Relaxed point defects in WMoS4 (P-6m2)

Each is one defect in a periodic cell, named by the atoms that it adds and removes. Nearby atoms may have rearranged, and its site needn't be the most stable one. Unless it was free, the lattice is the bulk crystal's, which may come from another functional.

Mo in place of one S atom (Mo10S35W9, charge -2, atomic moments summing to 1.7 μB), loosely relaxed in r2SCAN+rVV10:
54
Lattice="9.5143 0 0 4.7571 8.2396 0 0 0 12.4635" pbc="T T T"
W 6.329 1.819 0.045
W 9.525 1.805 0.049
W 4.742 4.565 0.045
W 7.917 4.567 0.049
W 11.087 4.569 0.042
W 6.329 7.337 0.048
W 9.504 7.312 0.042
W 12.665 7.31 0.043
W 3.122 1.798 0.065
S 4.724 0.896 1.608
S 7.954 0.896 1.604
S 3.139 3.638 1.607
S 9.537 3.622 1.6
S 6.336 3.656 1.604
S 4.756 6.439 1.601
S 7.908 6.445 1.599
S 11.09 6.399 1.597
Mo 1.566 0.903 2.197
S 3.167 1.836 4.643
S 9.558 1.815 4.628
S 11.118 4.6 4.644
S 9.527 7.336 4.648
S 12.688 7.327 4.644
S 6.34 7.357 4.607
S 6.357 1.832 4.658
S 4.77 4.585 4.652
S 7.939 4.586 4.66
Mo 1.595 0.876 6.222
Mo 4.771 0.916 6.207
Mo 7.951 0.904 6.204
Mo 3.181 3.704 6.206
Mo 6.358 3.676 6.2
Mo 9.564 3.675 6.193
Mo 4.764 6.425 6.202
Mo 7.924 6.449 6.193
Mo 11.117 6.422 6.201
S 7.948 4.59 7.738
S 3.176 1.844 7.752
S 6.358 1.834 7.756
S 9.526 1.838 7.753
S 4.77 4.587 7.759
S 11.106 4.594 7.76
S 6.342 7.312 7.778
S 9.52 7.327 7.756
S 12.694 7.328 7.762
S 11.09 6.401 10.941
S 1.577 0.907 10.963
S 4.742 0.91 10.954
S 7.918 0.905 10.951
S 3.16 3.648 10.956
S 6.337 3.657 10.959
S 9.507 3.654 10.954
S 4.743 6.402 10.952
S 7.922 6.402 10.954

Mo in place of one S atom (Mo10S35W9, charge -4), relaxed in r2SCAN+rVV10:
54
Lattice="9.5143 0 0 4.7571 8.2396 0 0 0 12.4635" pbc="T T T"
W 6.332 1.823 0.087
W 4.743 4.578 0.091
W 7.919 4.574 0.1
W 11.094 4.59 0.107
W 9.517 7.32 0.104
W 12.672 7.321 0.105
W 3.121 1.809 0.212
W 9.549 1.806 0.212
W 6.336 7.366 0.21
S 6.329 3.656 1.648
S 4.759 0.896 1.681
S 7.918 0.896 1.678
S 3.15 3.684 1.682
S 9.534 3.682 1.673
S 4.729 6.423 1.678
S 7.952 6.423 1.672
S 11.095 6.412 1.662
Mo 1.596 0.916 2.897
S 9.463 1.832 4.269
S 3.227 1.853 4.267
S 6.327 7.269 4.284
S 11.101 4.589 4.534
S 9.527 7.315 4.535
S 12.678 7.315 4.534
S 6.347 1.816 4.565
S 4.756 4.58 4.563
S 7.921 4.572 4.562
Mo 1.594 0.917 5.879
Mo 4.761 0.874 6.105
Mo 7.95 0.877 6.098
Mo 3.142 3.685 6.102
Mo 6.348 3.661 6.094
Mo 9.556 3.681 6.097
Mo 4.737 6.44 6.098
Mo 7.964 6.435 6.099
Mo 11.107 6.411 6.11
S 3.106 1.792 7.545
S 9.592 1.799 7.545
S 4.755 4.583 7.65
S 7.936 4.578 7.644
S 6.354 7.402 7.551
S 6.351 1.817 7.651
S 11.103 4.58 7.664
S 9.52 7.32 7.668
S 12.69 7.323 7.673
S 4.713 0.93 11.036
S 7.966 0.934 11.04
S 3.157 3.63 11.039
S 9.519 3.628 11.048
S 6.338 3.665 11.004
S 4.786 6.44 11.042
S 7.896 6.435 11.047
S 11.1 6.415 10.991
S 1.584 0.918 11.126

Mo in place of one S atom (Mo10S35W9, charge +1, atomic moments summing to 0.9 μB), loosely relaxed in r2SCAN+rVV10:
54
Lattice="9.5143 0 0 4.7571 8.2396 0 0 0 12.4635" pbc="T T T"
W 9.481 1.81 0.049
W 3.127 1.809 0.088
W 6.297 1.817 0.081
W 4.712 4.549 0.079
W 7.882 4.545 0.083
W 11.059 4.548 0.088
W 6.293 7.295 0.083
W 9.473 7.299 0.081
W 12.652 7.289 0.083
S 4.72 0.894 1.635
S 7.922 0.911 1.632
S 3.136 3.642 1.641
S 6.299 3.644 1.639
S 4.72 6.377 1.639
S 7.89 6.386 1.635
S 11.063 6.387 1.637
S 1.524 0.899 1.651
S 9.469 3.617 1.653
Mo 8.921 1.479 3.965
S 3.198 1.863 4.624
S 6.537 1.918 4.621
S 4.828 4.617 4.643
S 7.999 4.575 4.603
S 11.141 4.578 4.622
S 6.374 7.387 4.604
S 9.583 7.361 4.599
S 12.855 7.442 4.617
Mo 1.57 0.955 6.149
Mo 9.54 3.63 6.147
Mo 8.007 6.455 6.148
Mo 4.84 0.934 6.159
Mo 3.234 3.697 6.161
Mo 6.424 3.725 6.2
Mo 4.849 6.446 6.199
Mo 11.157 6.467 6.158
Mo 7.985 0.945 6.314
S 3.21 1.842 7.692
S 4.807 4.605 7.745
S 8.018 4.624 7.719
S 11.127 4.598 7.691
S 6.428 7.376 7.719
S 9.582 7.361 7.713
S 6.357 1.888 7.786
S 9.574 1.865 7.762
S 12.742 7.302 7.785
S 1.558 0.889 10.978
S 4.716 0.897 10.986
S 7.885 0.89 10.983
S 3.128 3.638 10.982
S 6.303 3.643 10.978
S 9.477 3.651 10.978
S 4.72 6.384 10.978
S 7.888 6.385 10.986
S 11.065 6.383 10.985

Mo in place of one S atom (Mo10S35W9, charge -1, atomic moments summing to 2.6 μB), loosely relaxed in r2SCAN+rVV10:
54
Lattice="9.5143 0 0 4.7571 8.2396 0 0 0 12.4635" pbc="T T T"
W 3.14 1.809 0.067
W 6.341 1.825 0.063
W 9.543 1.809 0.074
W 4.754 4.572 0.062
W 7.928 4.571 0.069
W 11.097 4.571 0.06
W 6.342 7.339 0.06
W 9.512 7.319 0.058
W 12.676 7.315 0.061
S 4.729 0.905 1.619
S 7.961 0.903 1.624
S 3.153 3.64 1.619
S 9.543 3.629 1.624
S 6.345 3.661 1.624
S 4.767 6.441 1.618
S 11.097 6.404 1.615
S 7.915 6.451 1.62
Mo 1.63 0.887 2.24
S 3.141 1.818 4.615
S 6.341 1.834 4.631
S 9.531 1.821 4.617
S 4.758 4.578 4.628
S 7.927 4.58 4.627
S 11.1 4.583 4.629
S 9.515 7.327 4.628
S 12.685 7.327 4.626
S 6.34 7.359 4.609
Mo 1.584 0.921 6.212
Mo 4.754 0.919 6.181
Mo 7.933 0.919 6.183
Mo 3.171 3.665 6.18
Mo 6.345 3.668 6.186
Mo 9.518 3.667 6.181
Mo 4.761 6.417 6.179
Mo 7.929 6.418 6.179
Mo 11.105 6.417 6.184
S 3.175 1.837 7.748
S 6.34 1.829 7.741
S 9.505 1.838 7.749
S 4.753 4.581 7.739
S 7.931 4.583 7.739
S 11.099 4.58 7.74
S 6.341 7.318 7.748
S 9.511 7.326 7.739
S 12.689 7.325 7.741
S 1.588 0.912 10.976
S 4.761 0.913 10.963
S 7.934 0.911 10.972
S 3.171 3.662 10.965
S 6.348 3.662 10.976
S 9.515 3.655 10.975
S 4.751 6.408 10.965
S 7.932 6.403 10.968
S 11.099 6.404 10.961

Mo in place of one S atom (Mo10S35W9, charge -3, atomic moments summing to 0.9 μB), loosely relaxed in r2SCAN+rVV10:
54
Lattice="9.5143 0 0 4.7571 8.2396 0 0 0 12.4635" pbc="T T T"
W 6.326 1.818 0.098
W 4.738 4.568 0.107
W 7.912 4.566 0.115
W 11.086 4.577 0.114
W 9.507 7.314 0.113
W 12.664 7.312 0.115
W 3.121 1.797 0.203
W 9.539 1.794 0.208
W 6.325 7.363 0.216
S 4.749 0.889 1.687
S 7.912 0.888 1.683
S 3.138 3.665 1.687
S 6.326 3.65 1.659
S 9.53 3.662 1.681
S 4.723 6.414 1.686
S 7.939 6.418 1.681
S 11.085 6.402 1.667
Mo 1.61 0.946 2.833
S 9.466 1.817 4.294
S 3.27 1.86 4.332
S 6.332 7.32 4.326
S 4.773 4.59 4.55
S 7.927 4.576 4.543
S 11.112 4.603 4.522
S 9.537 7.322 4.528
S 12.679 7.319 4.53
S 6.364 1.829 4.551
Mo 1.595 0.925 5.905
Mo 4.775 0.901 6.083
Mo 7.951 0.887 6.092
Mo 3.159 3.69 6.082
Mo 6.357 3.667 6.088
Mo 9.559 3.674 6.068
Mo 4.744 6.443 6.086
Mo 7.951 6.441 6.065
Mo 11.109 6.417 6.101
S 3.123 1.809 7.553
S 6.354 1.823 7.647
S 9.585 1.812 7.553
S 4.755 4.588 7.639
S 7.953 4.59 7.622
S 11.105 4.58 7.645
S 9.515 7.33 7.647
S 6.355 7.395 7.554
S 12.691 7.325 7.665
S 4.713 0.919 11.04
S 7.954 0.923 11.045
S 3.153 3.625 11.045
S 6.332 3.66 11.016
S 11.092 6.404 11.004
S 1.577 0.909 11.121
S 9.509 3.622 11.053
S 4.778 6.429 11.052
S 7.886 6.426 11.056

One S vacancy (Mo19S75W19, charge -2), relaxed in r2SCAN+rVV10:
113
Lattice="-11.1 -8.2396 0 -12.6857 5.4931 0 -6.3429 0 -12.4635" pbc="T T T"
S -15.862 -7.321 -10.904
S -23.787 -4.577 -10.905
S -20.615 -4.577 -10.908
S -17.445 -4.581 -10.908
S -14.275 -4.577 -10.905
S -25.375 -1.83 -10.904
S -22.201 -1.831 -10.907
S -19.029 -1.833 -10.907
S -15.859 -1.833 -10.906
S -12.687 -1.83 -10.905
S -9.514 -1.828 -10.905
S -23.787 0.916 -10.906
S -20.615 0.916 -10.906
S -17.444 0.916 -10.905
S -14.273 0.916 -10.905
S -11.1 0.917 -10.906
S -7.928 0.92 -10.908
S -19.03 3.665 -10.903
S -15.86 3.664 -10.903
S -14.361 -6.428 -7.764
S -15.938 -3.766 -7.766
S -25.392 -3.651 -7.793
S -22.215 -3.653 -7.799
S -19.049 -3.729 -7.818
S -12.709 -3.669 -7.8
S -9.506 -3.632 -7.813
S -23.809 -0.899 -7.805
S -20.622 -0.916 -7.815
S -17.453 -0.931 -7.814
S -14.288 -0.936 -7.819
S -11.088 -0.9 -7.816
S -7.877 -0.791 -7.767
S -15.873 1.84 -7.811
S -12.687 1.838 -7.813
S -19.03 1.86 -7.8
S -9.462 1.888 -7.818
S -17.47 4.661 -7.771
Mo -11.099 -4.557 -6.255
Mo -15.877 -1.856 -6.257
Mo -22.214 -1.817 -6.255
Mo -19.04 -1.844 -6.26
Mo -12.687 -1.825 -6.264
Mo -9.501 -1.796 -6.255
Mo -20.615 0.925 -6.261
Mo -17.451 0.91 -6.258
Mo -14.28 0.907 -6.266
Mo -11.09 0.933 -6.262
Mo -12.698 3.668 -6.25
Mo -17.56 -4.66 -6.207
Mo -20.634 -4.561 -6.227
Mo -14.282 -4.602 -6.231
Mo -25.381 -1.822 -6.233
Mo -6.322 -1.806 -6.23
Mo -7.905 1.064 -6.212
Mo -15.867 3.663 -6.236
Mo -15.845 -7.339 -6.109
S -11.1 -6.387 -4.695
S -15.899 -3.689 -4.697
S -22.227 -3.643 -4.686
S -19.037 -3.649 -4.666
S -12.689 -3.648 -4.699
S -9.506 -3.633 -4.706
S -20.618 -0.909 -4.708
S -17.451 -0.929 -4.712
S -14.283 -0.928 -4.712
S -11.095 -0.899 -4.714
S -7.924 -0.859 -4.695
S -19.033 1.833 -4.698
S -15.859 1.816 -4.702
S -12.692 1.826 -4.709
S -9.523 1.836 -4.671
S -14.277 4.578 -4.687
S -17.432 -6.411 -4.619
S -14.245 -6.399 -4.643
S -4.746 -0.949 -4.641
S -12.688 -7.325 -1.568
S -17.446 -4.577 -1.565
S -14.275 -4.576 -1.568
S -11.102 -4.576 -1.569
S -7.93 -4.578 -1.566
S -22.2 -1.832 -1.567
S -19.031 -1.831 -1.565
S -15.859 -1.83 -1.566
S -12.687 -1.829 -1.567
S -9.515 -1.83 -1.567
S -6.346 -1.831 -1.564
S -17.444 0.915 -1.565
S -14.272 0.916 -1.565
S -11.101 0.917 -1.565
S -7.93 0.916 -1.565
S -4.759 0.915 -1.565
S -15.857 3.662 -1.566
S -12.686 3.662 -1.566
S -9.517 3.663 -1.564
W -14.273 -6.406 -0.006
W -11.101 -6.408 -0.01
W -19.032 -3.661 -0.002
W -15.858 -3.661 -0.004
W -12.688 -3.663 -0.007
W -9.517 -3.663 -0.005
W -6.344 -3.662 -0.003
W -20.617 -0.916 -0.003
W -17.445 -0.916 -0.004
W -14.272 -0.915 -0.004
W -11.101 -0.915 -0.004
W -7.931 -0.915 -0.003
W -4.758 -0.915 -0.004
W -1.585 -0.914 -0.004
W -15.858 1.832 -0.004
W -12.687 1.833 -0.003
W -9.516 1.834 -0.002
W -6.344 1.831 -0.004
W -11.102 4.579 -0.002

One W vacancy (Mo19S76W18, charge -4), relaxed in r2SCAN+rVV10:
113
Lattice="-11.1 -8.2396 0 -12.6857 5.4931 0 -6.3429 0 -12.4635" pbc="T T T"
S -15.799 -7.351 -10.933
S -23.746 -4.588 -10.904
S -20.555 -4.605 -10.935
S -14.319 -4.605 -10.927
S -17.441 -4.499 -10.949
S -25.329 -1.854 -10.906
S -12.72 -1.854 -10.903
S -9.563 -1.857 -10.901
S -22.175 -1.84 -10.909
S -19.031 -1.772 -10.904
S -15.866 -1.78 -10.901
S -23.808 0.898 -10.908
S -20.623 0.945 -10.908
S -14.273 0.919 -10.902
S -11.14 0.888 -10.906
S -7.991 0.875 -10.94
S -17.451 0.959 -10.905
S -19.03 3.717 -10.928
S -15.817 3.651 -10.907
S -17.443 -6.406 -7.799
S -14.272 -6.41 -7.8
S -25.372 -3.658 -7.793
S -22.199 -3.659 -7.791
S -19.029 -3.66 -7.798
S -15.858 -3.663 -7.8
S -12.685 -3.663 -7.792
S -9.514 -3.661 -7.788
S -23.786 -0.913 -7.787
S -20.616 -0.914 -7.79
S -17.445 -0.915 -7.795
S -14.271 -0.915 -7.792
S -11.1 -0.915 -7.793
S -7.931 -0.911 -7.801
S -19.031 1.834 -7.792
S -15.857 1.832 -7.793
S -12.685 1.836 -7.79
S -9.513 1.832 -7.8
S -17.442 4.582 -7.802
Mo -15.855 -7.322 -6.239
Mo -20.615 -4.575 -6.233
Mo -17.443 -4.573 -6.239
Mo -14.271 -4.579 -6.235
Mo -11.1 -4.574 -6.229
Mo -25.375 -1.829 -6.232
Mo -22.198 -1.83 -6.229
Mo -19.032 -1.83 -6.233
Mo -15.858 -1.833 -6.237
Mo -12.687 -1.833 -6.233
Mo -9.513 -1.83 -6.234
Mo -6.344 -1.826 -6.236
Mo -20.615 0.914 -6.232
Mo -17.443 0.919 -6.236
Mo -14.271 0.918 -6.233
Mo -11.098 0.919 -6.233
Mo -7.929 0.915 -6.24
Mo -15.858 3.665 -6.236
Mo -12.685 3.668 -6.233
S -17.442 -6.406 -4.682
S -14.272 -6.409 -4.672
S -11.101 -6.407 -4.669
S -22.198 -3.657 -4.666
S -19.029 -3.661 -4.676
S -15.856 -3.663 -4.677
S -12.685 -3.662 -4.668
S -9.516 -3.66 -4.668
S -20.616 -0.917 -4.664
S -17.443 -0.914 -4.678
S -14.273 -0.915 -4.677
S -11.099 -0.915 -4.674
S -7.929 -0.913 -4.678
S -4.757 -0.912 -4.676
S -19.03 1.834 -4.676
S -15.857 1.834 -4.677
S -12.685 1.837 -4.675
S -9.511 1.832 -4.678
S -14.274 4.583 -4.67
S -17.404 -4.588 -1.569
S -18.989 -1.852 -1.566
S -6.376 -1.855 -1.569
S -15.832 -1.84 -1.564
S -12.69 -1.768 -1.571
S -9.521 -1.778 -1.572
S -17.466 0.898 -1.563
S -14.28 0.946 -1.564
S -7.931 0.919 -1.57
S -4.798 0.886 -1.566
S -11.108 0.96 -1.567
S -15.906 3.637 -1.57
S -9.477 3.652 -1.564
S -12.749 -7.366 -1.53
S -14.214 -4.608 -1.541
S -7.975 -4.607 -1.544
S -11.1 -4.488 -1.541
S -22.154 -1.852 -1.525
S -12.687 3.717 -1.544
W -14.297 -6.477 -0.005
W -18.986 -3.679 -0.004
W -15.819 -3.678 -0.005
W -6.373 -3.682 -0.003
W -12.642 -3.593 -0.009
W -9.543 -3.597 -0.006
W -20.588 -0.968 -0.001
W -17.421 -0.932 -0.005
W -14.27 -0.882 -0.005
W -11.104 -0.865 -0.005
W -7.938 -0.9 -0.005
W -4.8 -0.944 -0.004
W -1.654 -0.925 -0.003
W -15.889 1.824 -0.004
W -9.501 1.836 -0.005
W -6.352 1.824 -0.004
W -12.691 1.871 -0.004
W -11.044 4.588 -0.004

One Mo vacancy (Mo18S76W19, charge -4), relaxed in r2SCAN+rVV10:
113
Lattice="-11.1 -8.2396 0 -12.6857 5.4931 0 -6.3429 0 -12.4635" pbc="T T T"
W -17.444 -6.41 -12.461
W -26.956 -0.916 -12.459
W -17.443 4.576 -12.461
S -15.857 -7.326 -10.895
S -23.786 -4.58 -10.906
S -20.614 -4.581 -10.904
S -17.443 -4.581 -10.897
S -14.269 -4.58 -10.896
S -25.371 -1.832 -10.897
S -22.2 -1.835 -10.906
S -19.029 -1.833 -10.904
S -15.855 -1.833 -10.904
S -12.684 -1.831 -10.907
S -9.515 -1.83 -10.905
S -23.785 0.915 -10.903
S -20.615 0.915 -10.904
S -17.441 0.915 -10.901
S -14.269 0.915 -10.906
S -11.1 0.914 -10.909
S -7.929 0.916 -10.898
S -19.028 3.663 -10.897
S -15.857 3.66 -10.898
S -17.514 -6.373 -7.777
S -14.195 -6.359 -7.78
S -19.076 -3.652 -7.793
S -15.857 -3.727 -7.776
S -25.437 -3.632 -7.771
S -22.249 -3.648 -7.796
S -12.632 -3.635 -7.798
S -9.473 -3.633 -7.796
S -17.435 -0.966 -7.795
S -14.264 -0.95 -7.791
S -23.747 -0.883 -7.793
S -20.614 -0.917 -7.798
S -11.072 -0.894 -7.79
S -7.871 -0.883 -7.774
S -19.015 1.783 -7.793
S -15.86 1.774 -7.79
S -12.719 1.841 -7.79
S -9.561 1.857 -7.792
S -17.443 4.509 -7.74
Mo -20.667 -4.556 -6.238
Mo -17.507 -4.587 -6.241
Mo -14.198 -4.572 -6.243
Mo -11.051 -4.543 -6.238
Mo -15.852 -1.878 -6.238
Mo -6.308 -1.894 -6.23
Mo -25.346 -1.765 -6.24
Mo -22.193 -1.82 -6.237
Mo -19.047 -1.835 -6.237
Mo -12.649 -1.822 -6.238
Mo -9.479 -1.806 -6.237
Mo -20.605 0.899 -6.236
Mo -17.439 0.856 -6.235
Mo -14.277 0.877 -6.236
Mo -11.127 0.936 -6.236
Mo -7.959 0.973 -6.241
Mo -15.899 3.597 -6.229
Mo -12.73 3.679 -6.236
S -17.497 -6.382 -4.721
S -14.212 -6.369 -4.726
S -11.064 -6.375 -4.683
S -19.073 -3.654 -4.685
S -15.856 -3.73 -4.703
S -22.247 -3.647 -4.678
S -12.636 -3.638 -4.68
S -9.475 -3.633 -4.677
S -17.434 -0.969 -4.679
S -14.263 -0.952 -4.683
S -4.756 -1.019 -4.683
S -20.615 -0.919 -4.676
S -11.073 -0.895 -4.683
S -7.874 -0.879 -4.698
S -19.018 1.778 -4.676
S -15.857 1.767 -4.677
S -12.718 1.841 -4.683
S -9.557 1.857 -4.683
S -14.333 4.613 -4.7
S -12.685 -7.324 -1.569
S -17.445 -4.581 -1.573
S -14.27 -4.582 -1.571
S -11.099 -4.581 -1.565
S -7.929 -4.581 -1.563
S -22.2 -1.833 -1.559
S -19.031 -1.832 -1.562
S -15.858 -1.835 -1.566
S -12.685 -1.834 -1.564
S -9.513 -1.833 -1.565
S -6.342 -1.833 -1.571
S -17.443 0.914 -1.566
S -14.27 0.915 -1.565
S -11.1 0.915 -1.563
S -7.928 0.916 -1.573
S -4.756 0.914 -1.573
S -15.857 3.662 -1.572
S -12.686 3.663 -1.564
S -9.515 3.662 -1.564
W -14.269 -6.411 -0.006
W -19.028 -3.664 -0.003
W -15.857 -3.667 -0.005
W -12.685 -3.665 -0.002
W -9.513 -3.666 -0.001
W -6.343 -3.663 -0.003
W -17.443 -0.918 -0.002
W -14.271 -0.917 -0.004
W -11.099 -0.917 -0.002
W -7.927 -0.915 -0.004
W -4.756 -0.918 -0.009
W -1.585 -0.914 -0.002
W -15.856 1.833 -0.004
W -12.685 1.832 0
W -9.512 1.83 -0.003
W -6.344 1.83 -0.009

One W vacancy (Mo19S76W18, charge -3, atomic moments summing to 0.8 μB), relaxed in r2SCAN+rVV10:
113
Lattice="-11.1 -8.2396 0 -12.6857 5.4931 0 -6.3429 0 -12.4635" pbc="T T T"
S -15.79 -7.368 -10.924
S -23.75 -4.588 -10.902
S -20.575 -4.597 -10.92
S -14.315 -4.604 -10.922
S -17.445 -4.538 -10.944
S -25.336 -1.852 -10.908
S -12.723 -1.853 -10.9
S -9.578 -1.865 -10.896
S -22.178 -1.834 -10.906
S -19.032 -1.787 -10.906
S -15.871 -1.794 -10.903
S -23.812 0.897 -10.908
S -20.619 0.946 -10.906
S -14.275 0.911 -10.901
S -11.138 0.892 -10.907
S -8.005 0.865 -10.923
S -17.457 0.955 -10.903
S -15.809 3.639 -10.901
S -19.033 3.742 -10.942
S -17.443 -6.407 -7.797
S -14.272 -6.409 -7.795
S -25.372 -3.659 -7.789
S -22.199 -3.659 -7.788
S -19.029 -3.661 -7.795
S -15.858 -3.662 -7.796
S -12.686 -3.662 -7.788
S -9.516 -3.662 -7.787
S -23.786 -0.914 -7.786
S -20.616 -0.914 -7.788
S -17.445 -0.915 -7.792
S -14.271 -0.915 -7.789
S -11.101 -0.914 -7.789
S -7.931 -0.913 -7.796
S -19.03 1.834 -7.79
S -15.857 1.832 -7.79
S -12.686 1.834 -7.788
S -9.514 1.832 -7.795
S -17.442 4.581 -7.797
Mo -15.856 -7.322 -6.237
Mo -20.615 -4.575 -6.232
Mo -17.442 -4.575 -6.236
Mo -14.272 -4.578 -6.233
Mo -11.101 -4.576 -6.228
Mo -25.374 -1.829 -6.23
Mo -22.199 -1.829 -6.228
Mo -19.03 -1.829 -6.232
Mo -15.858 -1.832 -6.234
Mo -12.686 -1.832 -6.231
Mo -9.514 -1.829 -6.232
Mo -6.343 -1.827 -6.234
Mo -20.615 0.916 -6.232
Mo -17.443 0.918 -6.234
Mo -14.271 0.917 -6.231
Mo -11.1 0.918 -6.232
Mo -7.929 0.916 -6.238
Mo -15.858 3.665 -6.233
Mo -12.685 3.666 -6.231
S -17.442 -6.407 -4.68
S -14.272 -6.409 -4.672
S -11.101 -6.407 -4.668
S -22.198 -3.658 -4.668
S -19.028 -3.661 -4.676
S -15.857 -3.662 -4.676
S -12.685 -3.662 -4.668
S -9.516 -3.661 -4.669
S -20.615 -0.915 -4.668
S -17.443 -0.914 -4.677
S -14.273 -0.915 -4.675
S -11.1 -0.915 -4.673
S -7.928 -0.913 -4.677
S -4.757 -0.912 -4.676
S -19.029 1.833 -4.676
S -15.858 1.833 -4.676
S -12.686 1.836 -4.674
S -9.512 1.832 -4.677
S -14.273 4.582 -4.67
S -17.407 -4.589 -1.566
S -22.131 -1.875 -1.55
S -18.992 -1.853 -1.562
S -6.38 -1.853 -1.568
S -15.835 -1.835 -1.562
S -12.69 -1.786 -1.562
S -9.528 -1.793 -1.566
S -17.468 0.897 -1.56
S -14.276 0.946 -1.561
S -7.932 0.912 -1.567
S -4.794 0.891 -1.559
S -11.116 0.955 -1.565
S -15.92 3.629 -1.57
S -9.466 3.638 -1.568
S -12.757 -7.373 -1.534
S -14.233 -4.6 -1.546
S -7.972 -4.602 -1.548
S -11.104 -4.533 -1.53
S -12.692 3.742 -1.525
W -14.301 -6.445 0
W -18.989 -3.685 -0.003
W -15.825 -3.671 -0.002
W -6.377 -3.679 -0.002
W -12.651 -3.625 -0.003
W -9.556 -3.622 -0.003
W -20.589 -0.952 -0.004
W -17.425 -0.932 -0.002
W -14.271 -0.885 -0.002
W -11.108 -0.872 -0.003
W -7.941 -0.908 -0.003
W -4.803 -0.946 -0.001
W -1.695 -0.9 0
W -15.887 1.819 -0.002
W -9.506 1.825 -0.003
W -6.354 1.823 -0.002
W -12.693 1.873 -0.002
W -11.006 4.604 -0.003
